Relaxed structures from a DFT study of an As vacancy near the interface of Al2O3 on cation-terminated In0.5Ga0.5As(001)

They can include metastable forms and reference structures, such as a clean host or a free molecule. Learned potentials proposed many of the starting structures, and made any amorphous part.

A periodic cell (Al58As47Ga28H2In28O98, charge +2, net moment 1 μB), relaxed in r2SCAN:
261
Lattice="11.849 0 0 0 11.7451 0 0.4268 0.5867 31.418" pbc="T T T"
In 0.554 0.149 0.037
In 6.489 5.686 0.019
Ga 2.746 3.301 0.192
O 7.91 10.802 0.244
In 11.462 6.744 0.274
In 6.194 0.402 0.566
Ga 2.946 9.177 0.861
Ga 8.941 9.356 0.867
As 4.432 4.665 1.498
As 10.351 4.742 1.661
As 7.566 7.469 1.722
As 1.792 1.618 1.812
As 1.631 7.417 1.813
As 10.62 10.735 1.903
As 4.491 10.622 1.96
In 5.924 2.742 2.613
In 0.119 3.118 3.061
Ga 3.158 5.983 3.193
Ga 8.828 5.994 3.232
In 5.975 8.909 3.226
In 0.12 8.986 3.321
Ga 3.045 0.214 3.409
Ga 9.373 11.676 3.672
As 7.463 4.326 4.436
As 1.707 4.556 4.612
As 4.504 1.721 4.655
As 4.377 7.508 4.716
As 10.297 7.457 4.657
As 7.611 10.38 4.721
As 10.395 1.805 4.752
As 1.701 10.439 4.798
In 6.024 5.917 6.014
In 6.031 0.205 6.149
Ga 3.089 3.138 6.115
Ga 8.89 3.169 6.137
In 0.116 6.038 6.11
In 0.111 0.214 6.214
Ga 8.98 8.913 6.188
Ga 3.06 8.986 6.23
As 1.731 1.692 7.623
As 7.619 1.659 7.633
As 4.417 4.594 7.604
As 10.322 4.6 7.58
As 7.567 7.438 7.564
As 1.671 7.514 7.632
As 4.443 10.475 7.633
As 10.324 10.454 7.608
Ga 3.071 0.203 9.099
Ga 8.985 0.183 9.099
In 6.015 3.14 9.096
In 11.926 3.136 9.079
Ga 3.059 6.062 9.08
Ga 8.984 6.065 9.07
In 6.022 8.962 9.075
In 11.922 9.001 9.095
As 1.662 4.639 10.537
As 7.62 4.63 10.546
As 1.663 10.495 10.534
As 7.612 10.451 10.539
As 4.416 1.685 10.561
As 10.35 1.659 10.56
As 4.419 7.51 10.555
As 10.335 7.52 10.557
In 6.064 0.238 12.019
Ga 3.034 3.183 11.997
Ga 8.999 3.177 12.012
Ga 3.011 8.992 11.969
Ga 8.968 8.986 12.027
In 6.054 6.095 12.076
In 11.947 6.091 12.084
In 11.947 11.951 12.076
As 4.394 10.469 13.345
As 1.655 1.787 13.475
As 7.631 1.767 13.474
As 4.41 4.62 13.479
As 10.357 4.604 13.54
As 1.667 7.608 13.538
As 10.316 10.444 13.482
As 7.654 7.549 13.567
Ga 3.083 11.992 14.756
Ga 3.06 6.097 14.945
In 5.991 9.113 14.899
Ga 8.999 12.006 14.893
In 5.984 3.17 15.01
In 11.936 3.19 15.118
Ga 9.025 6.043 15.079
In 11.816 8.971 15.073
As 1.607 10.695 16.202
As 4.5 1.463 16.328
As 7.449 10.76 16.292
As 4.5 7.549 16.381
As 10.371 1.556 16.492
As 7.645 4.532 16.527
As 1.765 4.699 16.486
As 10.382 7.432 16.68
Ga 2.912 9.058 17.414
Ga 8.764 9.124 17.506
Ga 3.082 2.91 17.645
In 6.433 6.45 17.806
In 0.446 0.484 18.035
Ga 8.888 2.809 18.006
O 1.527 8.022 18.145
In 6.091 0.406 18.311
In 0.518 6.201 18.325
O 7.385 8.179 18.392
O 1.628 2.136 18.59
O 7.856 1.504 18.93
O 4.349 3.358 18.939
H 9.673 3.701 19
O 2.826 10.044 19.076
O 8.757 10.195 19.109
O 3.375 6.053 19.506
O 4.34 0.733 19.598
Al 1.359 9.009 19.583
O 5.745 10.288 19.66
O 0.75 4.646 19.768
Al 4.585 4.867 19.787
O 6.08 5.858 19.792
Al 7.237 9.324 19.761
O 11.509 9.367 19.819
O 11.676 11.792 19.959
Al 1.172 2.976 20.08
Al 10.201 10.676 20.127
Al 4.049 10.817 20.144
O 11.814 6.989 20.462
Al 4.399 2.276 20.588
Al 8.032 1.51 20.758
O 11.483 2.533 20.821
O 6.297 2.243 20.898
O 2.281 8.351 20.942
Al 3.12 6.848 20.994
O 9.594 0.525 21.115
O 2.624 2.961 21.092
O 7.215 8.247 21.197
Al 0.488 5.545 21.251
Al 11.023 8.373 21.33
O 4.773 4.06 21.376
Al 6.221 6.751 21.36
O 9.608 9.572 21.403
O 8.591 3.135 21.498
Al 11.446 0.879 21.636
O 3.209 10.651 21.789
Al 10.319 3.322 21.944
Al 6.734 3.731 21.908
O 7.367 11.97 21.938
O 2.15 5.696 21.992
O 4.574 6.969 21.982
O 4.332 1.223 22.176
O 10.989 4.944 22.233
O 1.272 0.961 22.388
Al 3.098 4.116 22.44
O 6.953 5.481 22.36
O 9.919 7.428 22.469
Al 8.518 8.595 22.501
O 0.355 9.089 22.516
Al 2.174 9.282 22.461
Al 6.009 1.129 22.631
Al 9.001 11.543 22.82
Al 2.894 12.133 22.822
O 10.882 11.485 23.032
O 11.035 2.362 23.256
O 6.545 2.745 23.363
Al 10.309 6.065 23.483
O 1.634 3.788 23.614
O 2.9 8.137 23.63
O 4.185 4.795 23.7
O 8.582 10.009 23.674
Al 1.071 2.099 23.79
Al 3.834 6.603 23.803
O 7.623 7.739 23.839
Al 11.827 10.264 23.811
O 8.859 1.214 23.974
Al 7.294 6.038 24.044
O 1.814 10.376 24.057
O 8.974 5.228 24.241
O 6.197 0.518 24.402
O 2.827 1.321 24.358
O 11.771 6.402 24.45
Al 7.354 1.839 24.618
Al 1.211 5.152 24.73
O 5.305 6.855 24.74
Al 10.341 1.729 24.906
Al 2.423 9.026 25.089
Al 8.195 8.995 25.106
O 12.118 1.499 25.239
Al 5.061 4.689 25.244
O 11.048 9.61 25.247
O 6.822 4.835 25.255
O 2.658 5.983 25.263
O 6.384 9.6 25.406
O 9.482 7.634 25.568
Al 8.56 4.2 25.708
Al 11.418 7.817 25.702
O 10.256 3.408 25.791
Al 3.737 1.487 25.874
Al 5.418 8.213 25.887
Al 6.11 11.278 25.876
O 4.651 3.066 25.972
O 7.848 2.578 26.093
O 1.266 8.357 26.211
O 3.749 8.808 26.212
O 9.783 0.559 26.306
O 1.055 4.357 26.32
O 4.604 11.837 26.557
O 8.611 9.773 26.712
Al 10.313 10.56 26.704
Al 0.783 1.095 26.837
O 4.553 5.393 26.919
Al 2.64 5.152 27.026
O 2.439 1.512 27.118
Al 11.438 3.72 27.085
O 11.139 6.641 27.073
Al 9.371 6.74 27.076
O 6.579 7.554 27.107
O 12.116 11.231 27.086
O 6.98 12.093 27.247
O 8.735 5.118 27.251
Al 8.486 1.324 27.384
Al 2.617 8.142 27.585
Al 4.872 3.695 27.741
O 11.619 2.134 27.886
O 1.933 6.501 27.997
Al 5.613 6.38 28.12
Al 7.64 8.953 28.061
O 3.111 3.841 28.226
O 10.825 9.52 28.243
O 4.183 7.611 28.399
Al 5.469 12.117 28.406
O 4.952 2.117 28.466
O 8.88 2.735 28.532
O 6.285 4.652 28.492
Al 12.118 6.279 28.454
O 8.855 7.567 28.489
O 6.057 9.816 28.482
Al 12.227 10.469 28.638
Al 3.146 1.937 28.74
Al 8.025 4.257 28.673
O 11.767 4.56 28.697
O 1.964 9.56 28.694
O 9.241 12.123 28.874
Al 10.588 1.469 29.213
O 3.753 11.91 29.167
Al 5.206 8.611 29.422
Al 9.978 8.562 29.486
O 8.424 9.608 29.6
O 6.194 7.16 29.745
O 11.397 7.212 29.709
Al 3.044 10.483 29.767
O 11.76 11.827 29.754
O 1.797 2.108 29.898
Al 0.792 3.553 29.91
Al 8.08 11.281 29.893
O 6.535 12.153 29.939
O 8.395 4.815 30.38
O 10.989 2.763 30.524
O 4.183 9.381 30.591
H 4.207 3.166 30.689
O 1.58 4.628 31.034
Ga 9.915 4.158 31.161
O 10.465 8.903 31.203
O 2.14 10.759 31.257

A periodic cell (Al58As47Ga28H2In28O98, charge +2, net moment 1 μB), relaxed in r2SCAN:
261
Lattice="11.849 0 0 0 11.7451 0 0.4268 0.5867 31.418" pbc="T T T"
In 0.554 0.274 0.001
O 7.941 10.793 0.189
In 11.446 6.765 0.271
In 6.141 0.322 0.419
Ga 3.046 3.246 0.369
Ga 2.971 9.236 0.93
Ga 9 9.401 0.857
As 10.351 4.709 1.577
As 4.56 4.818 1.552
As 7.624 7.516 1.714
As 1.796 1.678 1.833
As 1.617 7.473 1.83
As 10.667 10.791 1.896
As 4.533 10.665 2.038
In 0.129 3.197 3.075
Ga 3.134 6.076 3.232
Ga 8.939 6.067 3.192
In 5.771 3.328 3.277
In 6.049 8.929 3.267
Ga 3.028 0.281 3.413
In 0.138 9.054 3.352
Ga 9.415 11.721 3.672
As 7.642 4.543 4.645
As 1.731 4.602 4.642
As 10.345 7.507 4.683
As 4.401 7.569 4.742
As 7.659 10.433 4.736
As 4.457 1.701 4.799
As 10.419 1.855 4.76
As 1.731 10.496 4.824
In 6.098 0.215 6.229
In 0.132 0.268 6.242
Ga 3.063 3.196 6.213
In 0.154 6.091 6.153
In 6.045 6.065 6.153
Ga 9.019 8.965 6.216
Ga 8.989 3.185 6.257
Ga 3.088 9.046 6.264
As 4.44 4.644 7.648
As 10.386 4.655 7.648
As 7.62 7.542 7.648
As 10.358 10.497 7.632
As 1.726 1.733 7.686
As 7.652 1.705 7.69
As 1.705 7.57 7.661
As 4.469 10.512 7.676
Ga 3.093 0.243 9.136
Ga 9.019 0.213 9.139
In 6.034 3.186 9.147
Ga 3.08 6.112 9.117
Ga 9.018 6.111 9.119
In 11.947 9.044 9.132
In 11.95 3.179 9.164
In 6.038 9.025 9.154
As 4.44 1.716 10.592
As 10.37 1.68 10.604
As 1.699 4.687 10.578
As 7.648 4.671 10.577
As 4.443 7.539 10.595
As 10.368 7.559 10.593
As 1.691 10.533 10.564
As 7.646 10.502 10.586
Ga 3.058 3.214 12.017
Ga 9.014 3.205 12.035
Ga 3.03 9.021 11.989
In 11.969 0.227 12.109
In 6.083 0.275 12.053
In 6.074 6.121 12.108
In 11.97 6.123 12.115
Ga 8.99 9.015 12.051
As 4.42 10.486 13.362
As 1.68 1.813 13.491
As 7.651 1.798 13.502
As 4.435 4.637 13.501
As 10.336 10.462 13.507
As 10.381 4.622 13.554
As 1.688 7.639 13.562
As 7.674 7.577 13.589
Ga 3.101 12.01 14.745
Ga 9.015 0.277 14.894
Ga 3.076 6.116 14.941
In 6.005 9.127 14.914
In 5.99 3.181 15.028
In 11.952 3.206 15.122
Ga 9.041 6.056 15.071
In 11.826 8.98 15.088
As 1.634 10.7 16.192
As 4.508 1.465 16.335
As 7.474 10.769 16.301
As 4.513 7.554 16.389
As 10.388 1.567 16.492
As 7.668 4.54 16.526
As 1.783 4.717 16.485
As 10.389 7.431 16.688
Ga 2.918 9.059 17.408
Ga 8.769 9.118 17.493
Ga 3.083 2.919 17.618
In 6.445 6.444 17.79
In 0.461 0.484 18.002
Ga 8.903 2.82 17.992
O 1.53 8.021 18.138
In 6.098 0.403 18.279
In 0.511 6.201 18.3
O 7.387 8.174 18.383
O 1.632 2.138 18.572
O 7.865 1.509 18.908
O 4.351 3.358 18.927
H 9.682 3.7 19.004
O 2.819 10.045 19.074
O 8.756 10.181 19.108
O 3.374 6.05 19.498
O 4.346 0.726 19.586
Al 1.357 9.007 19.574
Al 7.23 9.319 19.745
O 5.737 10.274 19.654
O 0.742 4.641 19.754
Al 4.587 4.868 19.77
O 6.084 5.851 19.782
O 11.501 9.349 19.812
O 11.693 11.768 19.929
Al 1.172 2.974 20.057
Al 10.205 10.66 20.102
Al 4.049 10.812 20.127
O 11.817 6.984 20.46
Al 4.395 2.277 20.551
Al 8.047 1.503 20.724
O 11.493 2.516 20.82
O 6.3 2.236 20.877
O 2.283 8.353 20.935
Al 3.115 6.847 20.981
O 9.611 0.516 21.084
O 2.625 2.958 21.069
Al 0.488 5.537 21.234
O 7.213 8.241 21.189
Al 6.223 6.741 21.344
Al 11.021 8.362 21.321
O 4.774 4.059 21.362
O 9.611 9.581 21.411
O 8.596 3.126 21.482
Al 11.463 0.844 21.584
O 3.208 10.654 21.785
Al 10.324 3.306 21.932
Al 6.74 3.728 21.88
O 7.38 11.96 21.897
O 2.151 5.692 21.988
O 4.574 6.951 21.972
O 4.33 1.241 22.151
O 10.986 4.935 22.217
O 1.27 0.958 22.366
Al 3.106 4.103 22.415
O 6.954 5.473 22.351
O 9.906 7.415 22.452
Al 8.511 8.585 22.486
O 0.353 9.068 22.509
Al 2.172 9.283 22.455
Al 6.015 1.132 22.563
Al 9.018 11.511 22.776
Al 2.899 12.15 22.784
O 10.899 11.474 23.005
O 11.035 2.393 23.277
O 6.543 2.741 23.333
Al 10.287 6.045 23.459
O 1.635 3.772 23.581
O 2.915 8.136 23.614
O 4.177 4.771 23.704
O 8.572 9.996 23.665
Al 1.046 2.094 23.762
Al 3.844 6.592 23.765
O 7.632 7.713 23.833
Al 11.814 10.239 23.801
O 8.882 1.189 23.923
Al 7.281 6.015 24.041
O 1.789 10.346 24.067
O 8.966 5.204 24.245
O 6.2 0.505 24.335
O 2.822 1.304 24.337
O 11.744 6.388 24.437
Al 7.379 1.811 24.545
Al 1.187 5.14 24.666
O 5.301 6.843 24.723
Al 10.337 1.727 24.896
Al 2.398 8.989 25.078
Al 8.194 8.968 25.088
O 12.12 1.487 25.225
Al 5.057 4.642 25.24
O 2.619 6.012 25.2
O 11.016 9.576 25.227
O 6.807 4.809 25.254
O 6.372 9.569 25.376
O 9.469 7.603 25.588
Al 8.559 4.171 25.715
Al 11.388 7.78 25.703
Al 3.724 1.446 25.845
O 10.269 3.405 25.841
Al 6.12 11.26 25.785
Al 5.399 8.195 25.867
O 7.863 2.538 26.019
O 4.578 3.048 26.009
O 1.235 8.339 26.212
O 3.723 8.775 26.214
O 9.783 0.532 26.26
O 1.077 4.345 26.266
O 4.616 11.797 26.503
O 8.589 9.743 26.698
Al 10.288 10.535 26.677
Al 0.745 1.046 26.814
Al 2.618 5.239 26.906
O 4.506 5.374 26.891
O 2.425 1.424 27.112
Al 11.504 3.688 27.106
O 11.111 6.546 27.071
Al 9.343 6.689 27.082
O 6.534 7.536 27.112
O 12.11 11.175 27.06
O 6.995 12.044 27.169
Al 8.486 1.309 27.345
O 8.655 5.094 27.265
Al 2.6 8.138 27.585
Al 4.767 3.645 27.777
O 11.602 2.083 27.875
O 1.907 6.512 27.963
Al 7.614 8.924 28.037
Al 5.56 6.362 28.122
O 2.993 3.975 28.246
O 10.808 9.472 28.214
Al 5.524 11.942 28.325
O 4.153 7.596 28.428
O 4.855 2.02 28.455
O 8.672 2.691 28.507
O 6.17 4.619 28.521
Al 12.104 6.248 28.456
O 8.829 7.532 28.486
O 6.015 9.805 28.462
Al 12.215 10.408 28.608
Al 3.178 1.517 28.725
Al 7.922 4.228 28.675
O 12.018 4.49 28.737
O 1.921 9.48 28.736
O 9.308 12.08 28.801
O 3.814 11.649 29.101
Al 10.666 1.375 29.245
Al 5.196 8.592 29.443
Al 1.71 3.832 29.503
Al 9.96 8.534 29.465
O 8.409 9.581 29.564
O 6.191 7.143 29.745
O 11.367 7.171 29.706
O 11.861 11.774 29.729
Al 2.999 10.346 29.836
Al 8.152 11.267 29.841
O 6.572 12.073 29.831
O 1.966 2.096 29.854
O 8.397 4.793 30.365
O 10.708 2.433 30.681
O 4.171 9.3 30.661
H 4.518 2.998 30.953
O 2.086 4.693 30.952
Ga 9.912 3.979 31.102
O 10.483 8.929 31.165
O 2.188 10.837 31.309
In 7.071 6.299 31.389

A periodic cell (Al58As47Ga28H2In28O98, charge -2, net moment 1 μB), relaxed in r2SCAN:
261
Lattice="11.849 0 0 0 11.7451 0 0.4268 0.5867 31.418" pbc="T T T"
In 5.206 0.751 0.036
In 6.445 5.659 0.058
In 0.478 0.106 0.165
O 8.133 10.876 0.217
In 11.341 6.674 0.33
Ga 2.621 3.436 0.539
Ga 2.948 9.198 0.938
Ga 9.047 9.387 0.937
In 7.831 1.052 1.334
As 4.576 4.429 1.633
As 10.196 4.685 1.616
As 7.593 7.506 1.733
As 1.609 7.406 1.8
As 1.665 1.647 1.934
As 4.491 10.734 1.946
As 10.66 10.756 2.075
In 11.829 3.239 3.148
Ga 3.197 5.945 3.099
In 6.055 9.013 3.225
Ga 8.831 5.983 3.291
In 0.2 8.998 3.387
Ga 9.021 0.234 3.495
Ga 3.153 0.386 3.497
As 4.685 1.985 4.52
As 7.415 4.344 4.466
As 1.735 4.583 4.626
As 4.402 7.545 4.644
As 10.314 7.508 4.686
As 10.35 1.814 4.808
As 7.628 10.43 4.803
As 1.778 10.519 4.806
In 6.084 5.983 5.989
In 5.97 0.327 6.07
Ga 3.156 3.096 6.068
Ga 8.89 3.29 6.129
In 0.142 6.074 6.099
In 0.116 0.262 6.178
Ga 3.112 9.018 6.197
Ga 8.988 8.956 6.203
As 1.744 1.72 7.629
As 7.626 1.706 7.619
As 10.363 4.648 7.621
As 4.422 4.656 7.576
As 7.588 7.487 7.612
As 1.704 7.561 7.627
As 4.476 10.524 7.626
As 10.343 10.506 7.617
In 6.019 3.191 9.041
Ga 3.081 0.228 9.066
Ga 8.984 0.24 9.065
In 11.956 3.164 9.068
Ga 3.083 6.094 9.051
Ga 9.006 6.102 9.069
In 6.043 9.022 9.064
In 11.942 9.042 9.068
As 4.431 1.723 10.548
As 1.689 4.673 10.544
As 1.683 10.523 10.543
As 10.361 1.693 10.566
As 7.633 4.652 10.55
As 4.437 7.55 10.555
As 10.359 7.564 10.569
As 7.636 10.497 10.552
Ga 3.027 9.016 11.948
In 11.952 0.23 12.047
In 6.07 0.279 11.986
Ga 3.052 3.205 11.967
Ga 9.004 3.2 11.991
In 6.064 6.121 12.043
Ga 8.983 9.021 12.006
In 11.963 6.118 12.056
As 4.412 10.494 13.343
As 1.672 1.802 13.469
As 7.643 1.786 13.482
As 4.427 4.641 13.477
As 10.371 4.628 13.537
As 1.682 7.627 13.543
As 10.326 10.469 13.492
As 7.667 7.569 13.567
Ga 3.09 12.005 14.728
Ga 3.069 6.109 14.916
In 6 9.124 14.873
Ga 9.003 12.022 14.873
In 5.984 3.179 14.985
Ga 9.03 6.055 15.046
In 11.822 8.979 15.046
In 11.948 3.204 15.079
As 1.619 10.699 16.196
As 4.498 1.474 16.328
As 7.465 10.759 16.295
As 4.506 7.56 16.376
As 10.376 1.578 16.484
As 7.65 4.537 16.52
As 1.774 4.71 16.478
As 10.384 7.436 16.677
Ga 2.91 9.058 17.4
Ga 8.764 9.117 17.487
Ga 3.075 2.922 17.618
In 6.429 6.448 17.783
In 0.439 0.496 17.996
Ga 8.889 2.83 17.981
O 1.539 8.01 18.154
In 6.093 0.407 18.256
In 0.493 6.197 18.282
O 7.391 8.167 18.393
O 1.631 2.134 18.59
O 7.86 1.51 18.913
O 4.34 3.356 18.94
H 9.665 3.697 19.009
O 2.826 10.039 19.083
O 8.759 10.18 19.112
O 3.38 6.048 19.511
O 4.349 0.722 19.597
Al 1.368 9.002 19.58
Al 7.234 9.314 19.749
O 5.737 10.262 19.672
O 0.737 4.642 19.761
Al 4.59 4.865 19.78
O 6.084 5.852 19.79
O 11.518 9.357 19.83
O 11.682 11.781 19.936
Al 1.17 2.976 20.069
Al 10.207 10.659 20.111
Al 4.054 10.809 20.136
O 11.809 6.984 20.47
Al 4.397 2.273 20.564
Al 8.039 1.502 20.728
O 11.49 2.522 20.834
O 6.299 2.237 20.881
O 2.283 8.348 20.949
Al 3.117 6.841 20.995
O 9.601 0.513 21.093
O 2.619 2.958 21.087
Al 0.481 5.537 21.242
O 7.219 8.234 21.192
Al 11.029 8.363 21.334
O 4.775 4.053 21.37
Al 6.218 6.74 21.357
O 9.613 9.561 21.402
O 8.595 3.122 21.489
Al 11.456 0.85 21.6
O 3.208 10.652 21.795
Al 6.733 3.722 21.895
O 7.374 11.957 21.902
Al 10.319 3.308 21.953
O 2.144 5.687 21.987
O 4.572 6.959 21.981
O 4.332 1.231 22.161
O 10.981 4.937 22.228
O 1.268 0.957 22.378
Al 3.091 4.107 22.438
O 6.954 5.468 22.354
O 9.92 7.414 22.473
Al 8.518 8.577 22.493
O 0.356 9.071 22.523
Al 2.173 9.281 22.468
Al 6.015 1.121 22.591
Al 9.012 11.515 22.792
Al 2.897 12.147 22.807
O 10.896 11.459 22.993
O 11.024 2.378 23.285
O 6.553 2.726 23.339
Al 10.3 6.048 23.492
O 1.623 3.776 23.606
O 2.897 8.131 23.629
O 4.177 4.779 23.699
O 8.574 9.99 23.659
Al 1.044 2.091 23.785
Al 3.813 6.587 23.813
O 7.63 7.71 23.828
Al 11.82 10.247 23.815
O 8.878 1.174 23.945
Al 7.291 6.013 24.047
O 1.8 10.355 24.069
O 8.969 5.2 24.246
O 6.203 0.491 24.345
O 2.823 1.317 24.346
O 11.758 6.378 24.461
Al 7.372 1.805 24.576
Al 1.199 5.13 24.74
O 5.294 6.847 24.727
Al 10.321 1.729 24.939
Al 2.404 8.999 25.1
Al 8.185 8.97 25.098
O 12.107 1.457 25.225
O 2.636 5.984 25.24
O 11.023 9.589 25.234
Al 5.049 4.685 25.254
O 6.807 4.822 25.254
O 6.363 9.571 25.354
O 9.475 7.612 25.578
Al 8.555 4.192 25.748
Al 11.398 7.793 25.728
O 10.27 3.411 25.837
Al 6.119 11.255 25.818
Al 3.732 1.477 25.868
Al 5.402 8.197 25.888
O 7.876 2.556 26.018
O 4.649 3.049 25.962
O 1.242 8.341 26.219
O 3.729 8.774 26.215
O 9.768 0.549 26.307
O 1.075 4.311 26.315
O 4.599 11.801 26.497
O 8.58 9.768 26.682
Al 10.285 10.55 26.697
Al 0.779 1.046 26.82
O 4.517 5.388 26.898
O 2.432 1.484 27.104
Al 11.471 3.681 27.132
Al 2.631 5.121 27.05
O 11.126 6.603 27.09
Al 9.358 6.738 27.108
O 6.554 7.54 27.094
O 12.129 11.178 27.055
O 6.981 12.078 27.168
O 8.676 5.143 27.265
Al 8.461 1.351 27.41
Al 2.607 8.11 27.608
Al 4.868 3.668 27.746
O 11.605 2.062 27.864
O 1.908 6.474 27.988
Al 5.58 6.393 28.147
Al 7.605 8.976 28.063
O 3.129 3.808 28.23
O 10.796 9.505 28.206
Al 5.453 12.014 28.316
O 4.938 2.061 28.437
O 4.156 7.592 28.422
O 5.971 9.81 28.39
O 8.586 2.764 28.503
O 6.201 4.679 28.506
Al 12.097 6.243 28.499
O 8.829 7.605 28.485
Al 0.395 10.386 28.601
Al 3.117 1.913 28.743
Al 7.947 4.333 28.74
O 11.815 4.51 28.71
O 1.978 9.521 28.701
O 9.276 12.184 28.886
O 3.742 11.873 29.147
Al 10.754 1.317 29.274
Al 5.184 8.623 29.433
Al 9.95 8.585 29.498
O 8.387 9.674 29.555
O 6.204 7.203 29.734
O 11.396 7.243 29.7
O 11.862 11.709 29.74
Al 3.017 10.473 29.815
O 6.493 12.053 29.833
O 1.81 2.103 29.929
Al 8.113 11.348 29.947
Al 0.727 3.511 30.033
O 8.319 4.891 30.399
O 11.024 2.622 30.51
O 4.184 9.397 30.611
H 4.383 2.624 31.123
O 1.583 4.64 31.052
O 10.466 8.938 31.18
O 2.163 10.791 31.303
Ga 9.415 3.642 31.411
